Relaxed crystal structures

CuZnF4 (P21/c), relaxed in r2SCAN:
{"group": "P2_1/c", "cell": {"a": 6.402, "b": 4.637, "c": 5.782, "beta": 126.87}, "sites": [["Cu", "2a", 0, 0, 0], ["Zn", "2b", 0.5, 0, 0], ["F", "4e", 0.16, 0.2915, 0.2818], ["F", "4e", 0.6585, 0.3083, 0.3167]]}

KCuGaF6 (P4mm), relaxed in r2SCAN:
{"group": "P4mm", "cell": {"a": 3.82, "c": 8.51}, "sites": [["Cu", "1a", 0, 0, 0], ["Ga", "1a", 0, 0, 0.5431], ["K", "1b", 0.5, 0.5, 0.2628], ["F", "2c", 0.5, 0, 0.0346], ["F", "2c", 0.5, 0, 0.5256], ["F", "1a", 0, 0, 0.3213], ["F", "1a", 0, 0, 0.7538]]}

KCuAlF6 (P4mm), relaxed in r2SCAN:
{"group": "P4mm", "cell": {"a": 3.723, "c": 8.574}, "sites": [["Cu", "1a", 0, 0, 0], ["Al", "1a", 0, 0, 0.5569], ["K", "1b", 0.5, 0.5, 0.2752], ["F", "2c", 0.5, 0, 0.0435], ["F", "2c", 0.5, 0, 0.545], ["F", "1a", 0, 0, 0.3475], ["F", "1a", 0, 0, 0.757]]}

NaCuAlF6 (P4mm), relaxed in r2SCAN:
{"group": "P4mm", "cell": {"a": 3.697, "c": 8.133}, "sites": [["Cu", "1a", 0, 0, 0], ["Al", "1a", 0, 0, 0.5327], ["Na", "1b", 0.5, 0.5, 0.2435], ["F", "2c", 0.5, 0, 0.0491], ["F", "2c", 0.5, 0, 0.52], ["F", "1a", 0, 0, 0.3129], ["F", "1a", 0, 0, 0.7442]]}

RbCuAlF6 (P4mm), relaxed in r2SCAN:
{"group": "P4mm", "cell": {"a": 3.732, "c": 8.997}, "sites": [["Cu", "1a", 0, 0, 0], ["Al", "1a", 0, 0, 0.5792], ["Rb", "1b", 0.5, 0.5, 0.2867], ["F", "2c", 0.5, 0, 0.043], ["F", "2c", 0.5, 0, 0.5684], ["F", "1a", 0, 0, 0.3796], ["F", "1a", 0, 0, 0.7703]]}
